Relaxed crystal structures

Ta3AlC (Pm-3m), relaxed in r2SCAN:
{"group": "Pm-3m", "cell": {"a": 4.269}, "sites": [["Ta", "3c", 0, 0.5, 0.5], ["Al", "1a", 0, 0, 0], ["C", "1b", 0.5, 0.5, 0.5]]}
